Computed properties of Mg2MoAs2F (P-6m2)

Mg2MoAs2F was built from Mg2MoN2Cl (P-6m2; itself a randomly generated crystal) by replacing Cl by F, then replacing N by As.

We optimised the atoms and lattice with plane-wave PBEsol in VASP, keeping the symmetry. For comparison we relaxed it with the machine-learned potential PET-MAD-S 1.6 and PBE (GPAW).

Computing times, on virtual CPUs of a shared server
Method | k-points | One run
PBEsol (VASP) | 13×13×4 | not given
PBE (GPAW) | 13×13×4 | 2.5 min on 6 CPUs
r2SCAN (VASP) | 13×13×4 | not given
PET-MAD-S 1.6 | n/a | under 1 s on 1 CPU
One run is the wall time to compute the 6-atom cell from scratch, at fixed geometry with those k-points, plus any analysis of its bands, orbitals and charges, which differs between methods.

The density of states is a broadened average over interpolated bands, and can be 20% or more from the value at the Fermi level itself.

The crystal is hexagonal (P-6m2). Its primitive cell in extended XYZ format, in Å:
6
Lattice="3.4865 0 0 -1.7432 3.0194 0 0 0 10.4957" pbc="T T T"
As 0 2.013 6.825
As 0 2.013 3.671
Mg 0 0 8.614
Mg 0 0 1.882
F 0 0 0
Mo 1.743 1.006 5.248

Property | PBEsol | PET-MAD-S 1.6 | PBE
Formation energy (eV/atom) | −0.893 | −1.016 | −0.877
Volume per atom (Å³) | 18.41 | 18.78 | 19.01
Bulk modulus (GPa) | n/a | 76 | n/a
Density of states at E_F (states/eV per atom) | 0.30 | n/a | 0.33

It has no band gap in PBEsol.

At 0 K, PET-MAD-S 1.6 finds no imaginary vibration in a supercell of 24 atoms.